Relaxed structures: P6/mmm YSi2(10-11) on P-421m BaSe3(101)

6 cells of YSi2(10-11) on 2 of BaSe3(101), with [11-2-3] along [1-1-1]; the film is strained by −1.0% and −3.9% in the plane and +3.4% along its normal. The learned potential PET-MAD placed the film on the substrate, for up to three pairs of terminations. DFT then relaxed up to 6 Å on each side of the interface, with the rest of the substrate held and the rest of the film rigid, and the same atoms of each slab alone.

The interface (28 Ba, 84 Se, 60 Si and 30 Y atoms), relaxed in r2SCAN+rVV10:
202
Lattice="7.3075 8.4428 0 -7.3075 8.4428 0 0 0 53.76" pbc="T T F"
Se -2.279 3.914 7.374
Se -2.279 12.357 7.374
Ba -3.607 9.547 8.325
Ba 3.701 9.547 8.325
Se 0.079 0.675 8.729
Se 0.079 9.118 8.729
Se -4.97 6.422 8.758
Se 2.337 6.422 8.758
Se -1.416 7.321 9.097
Se 5.891 7.321 9.097
Se -3.561 4.552 9.258
Se 3.746 4.552 9.258
Ba -0.056 4.404 9.843
Ba -0.056 12.847 9.843
Se -5.912 9.783 10.598
Se 1.395 9.783 10.598
Se -2.214 10.37 11.149
Se 5.093 10.37 11.149
Ba -3.672 7.371 11.752
Ba 3.636 7.371 11.752
Se -0.01 7.068 12.395
Se -0.01 15.511 12.395
Se 2.246 4.382 12.503
Se 2.246 12.825 12.503
Se -1.397 5.188 12.83
Se -1.397 13.63 12.83
Se -3.654 10.952 12.953
Se 3.654 10.952 12.953
Ba 0 2.147 13.58
Ba 0 10.589 13.58
Se -5.91 7.607 14.23
Se 1.397 7.607 14.23
Se -2.256 8.292 14.761
Se 5.051 8.292 14.761
Ba -3.654 5.309 15.41
Ba 3.654 5.309 15.41
Se 0 4.946 16.037
Se 0 13.389 16.037
Se -5.051 10.711 16.16
Se 2.256 10.711 16.16
Se -1.397 3.07 16.49
Se -1.398 11.513 16.49
Se -3.654 8.834 16.613
Se 3.654 8.834 16.613
Ba 0 0.029 17.24
Ba 0 8.472 17.24
Se 1.397 5.489 17.89
Se 1.397 13.932 17.89
Se -2.256 6.174 18.421
Se 5.051 6.174 18.421
Ba -3.654 11.634 19.07
Ba 3.654 11.634 19.07
Se 0 2.828 19.697
Se 0 11.271 19.697
Se -5.051 8.593 19.82
Se 2.256 8.593 19.82
Se -1.397 9.395 20.15
Se 5.91 9.395 20.15
Se -3.654 6.716 20.273
Se 3.654 6.716 20.273
Ba 0 6.354 20.9
Ba 0 14.796 20.9
Se 1.397 3.371 21.55
Se 1.398 11.814 21.55
Se -2.256 4.056 22.081
Se -2.256 12.499 22.081
Ba -3.654 9.516 22.73
Ba 3.654 9.516 22.73
Se 0 0.711 23.357
Se 0 9.153 23.357
Se -5.051 6.475 23.48
Se 2.256 6.475 23.48
Se -1.397 7.277 23.81
Se 5.91 7.277 23.81
Se -3.654 4.599 23.933
Se 3.654 4.599 23.933
Ba 0 4.236 24.56
Ba 0 12.679 24.56
Se -5.91 9.696 25.21
Se 1.397 9.696 25.21
Se -2.256 10.381 25.741
Se 5.051 10.381 25.741
Ba -3.654 7.398 26.39
Ba 3.654 7.398 26.39
Se 0 7.036 27.017
Se 0 15.478 27.017
Se 2.283 4.383 27.226
Se 2.172 12.688 27.177
Se -1.432 5.19 27.373
Se -1.413 13.61 27.372
Se 3.603 10.828 27.564
Se -3.669 10.907 27.616
Ba 0.014 2.078 28.177
Ba -0.166 10.469 28.295
Se -5.812 7.461 28.819
Se 1.443 7.592 28.86
Se -2.501 8.167 29.47
Se 5.207 8.23 29.698
Ba -3.92 4.741 30.12
Ba 4.05 5.116 30.136
Se -0.707 4.363 30.453
Se 2.102 2.448 30.704
Se -0.108 12.634 30.91
Se -3.75 9.121 31.323
Ba -0.225 7.452 31.62
Ba -6.902 8.238 31.746
Se 4.173 8.227 31.907
Se 2.263 9.727 31.853
Se -1.506 2.709 31.983
Se -0.618 10.833 32.613
Se 2.057 5.488 32.693
Se -4.168 6.212 33.057
Si -1.06 3.236 34.219
Si 2.578 7.158 34.261
Si -4.755 10.082 34.346
Si 2.503 12.819 34.325
Si -1.095 14.371 34.29
Si -1.166 8.64 34.507
Y 1.475 10.115 34.645
Y -2.121 11.535 35.036
Y 5.139 8.663 35.105
Y 1.514 4.402 35.206
Si 0.392 1.668 35.328
Y -2.17 5.905 35.252
Y -5.773 7.3 35.292
Si 4.171 11.533 35.358
Si 0.472 13.043 35.435
Si 4.188 5.912 35.534
Si 0.527 7.313 35.496
Si -3.21 8.784 35.59
Si 3.544 10.061 37.074
Si 0 11.46 37.054
Si -0.091 0.297 37.252
Si 3.641 4.419 37.255
Si -0.024 5.837 37.265
Si -3.701 7.28 37.314
Y -1.127 3.01 37.841
Y 2.559 7.214 37.836
Y -1.061 8.637 37.752
Y -4.755 10.074 37.784
Y 2.549 12.858 37.769
Y -1.08 14.312 37.752
Si -2.129 5.851 38.25
Si 5.109 8.705 38.23
Si 1.501 10.076 38.2
Si -2.051 11.47 38.204
Si 1.541 4.442 38.264
Si -5.818 7.289 38.252
Si 0.997 2.934 39.974
Si -2.657 4.341 39.974
Si 4.65 7.155 39.974
Si 0.997 8.562 39.974
Si -2.657 9.969 39.974
Si 0.997 14.191 39.974
Y -0.053 0.118 40.467
Y 3.601 4.339 40.467
Y -0.053 5.746 40.467
Y -3.707 7.154 40.467
Y 3.601 9.968 40.467
Y -0.053 11.375 40.467
Si -1.1 2.927 40.955
Si 2.553 7.149 40.955
Si -1.1 8.556 40.955
Si -4.754 9.963 40.955
Si 2.554 12.777 40.955
Si -1.1 14.184 40.955
Si 2.013 5.628 42.666
Si -1.641 7.035 42.666
Si -5.294 8.442 42.666
Si 5.667 9.85 42.666
Si 2.013 11.257 42.666
Si -1.641 12.664 42.666
Y 0.952 2.792 43.164
Y -2.702 4.199 43.164
Y 4.606 7.013 43.164
Y 0.952 8.42 43.164
Y -2.702 9.828 43.164
Y 0.952 14.049 43.164
Si 3.538 4.127 43.575
Si -0.116 5.534 43.575
Si -3.769 6.941 43.575
Si 7.192 8.349 43.575
Si 3.538 9.756 43.575
Si -0.116 11.163 43.575
Si -0.561 4.292 45.554
Si -4.215 5.699 45.554
Y 2.036 5.678 45.63
Y -1.617 7.085 45.63
Y -5.271 8.492 45.63
Si 3.093 8.513 45.554
Si -0.561 9.92 45.554
Y 5.69 9.899 45.63
Si -4.215 11.327 45.554
Y 2.036 11.307 45.63
Y -1.617 12.714 45.63
Si -0.561 15.549 45.554
Si 0.938 2.715 46.431
Si -2.716 4.122 46.431
Si 4.591 6.936 46.431
Si 0.938 8.343 46.431
Si -2.716 9.751 46.431
Si 0.938 13.972 46.431

The strained slab of P6/mmm YSi2(10-11) alone (60 Si and 30 Y atoms), relaxed in r2SCAN+rVV10:
90
Lattice="7.3075 8.4428 0 -7.3075 8.4428 0 0 0 25.6" pbc="T T F"
Si -1.091 3.139 6.803
Si 2.562 7.36 6.803
Si -1.091 8.767 6.803
Si -4.745 10.174 6.803
Si 2.562 12.989 6.803
Si -1.091 14.396 6.803
Si 0.4 1.543 7.641
Y 1.466 4.406 7.597
Y -2.188 5.813 7.597
Si 4.054 5.764 7.641
Y -5.841 7.22 7.597
Si 0.4 7.171 7.641
Si -3.254 8.578 7.641
Y 5.12 8.627 7.597
Y 1.466 10.034 7.597
Y -2.188 11.441 7.597
Si 4.054 11.393 7.641
Si 0.4 12.8 7.641
Si -0.049 0.29 9.639
Si 3.605 4.512 9.639
Si -0.049 5.919 9.639
Si -3.703 7.326 9.639
Si 3.605 10.14 9.638
Si -0.049 11.547 9.639
Y -1.113 3.023 10.094
Y 2.541 7.244 10.094
Y -1.113 8.651 10.094
Y -4.766 10.058 10.094
Y 2.541 12.873 10.094
Y -1.113 14.28 10.094
Si 1.479 4.415 10.557
Si -2.175 5.823 10.557
Si -5.829 7.23 10.557
Si 5.133 8.637 10.557
Si 1.479 10.044 10.557
Si -2.175 11.451 10.557
Si 0.968 2.927 12.311
Si -2.686 4.334 12.311
Si 4.621 7.149 12.311
Si 0.968 8.556 12.311
Si -2.686 9.963 12.311
Si 0.968 14.184 12.311
Y -0.082 0.111 12.803
Y 3.572 4.333 12.803
Y -0.082 5.74 12.803
Y -3.736 7.147 12.803
Y 3.572 9.961 12.803
Y -0.082 11.368 12.803
Si -1.129 2.921 13.292
Si 2.524 7.142 13.292
Si -1.129 8.549 13.292
Si -4.783 9.956 13.292
Si 2.525 12.771 13.292
Si -1.129 14.178 13.292
Si 1.984 5.622 15.003
Si -1.67 7.029 15.003
Si -5.323 8.436 15.003
Si 5.638 9.843 15.003
Si 1.984 11.25 15.003
Si -1.67 12.657 15.003
Y 0.923 2.785 15.501
Y -2.731 4.192 15.501
Y 4.577 7.007 15.501
Y 0.923 8.414 15.501
Y -2.731 9.821 15.501
Y 0.923 14.042 15.501
Si 3.509 4.121 15.911
Si -0.144 5.528 15.911
Si -3.798 6.935 15.911
Si 7.163 8.342 15.911
Si 3.509 9.749 15.911
Si -0.144 11.156 15.911
Si -0.59 4.285 17.891
Si -4.244 5.692 17.891
Si 3.064 8.506 17.891
Si -0.59 9.914 17.891
Si -4.244 11.321 17.891
Si -0.59 15.542 17.891
Y 2.007 5.671 17.967
Y -1.646 7.079 17.967
Y -5.3 8.486 17.967
Y 5.661 9.893 17.967
Y 2.007 11.3 17.967
Y -1.646 12.707 17.967
Si 0.909 2.708 18.767
Si -2.745 4.115 18.767
Si 4.562 6.93 18.767
Si 0.908 8.337 18.767
Si -2.745 9.744 18.767
Si 0.909 13.966 18.767
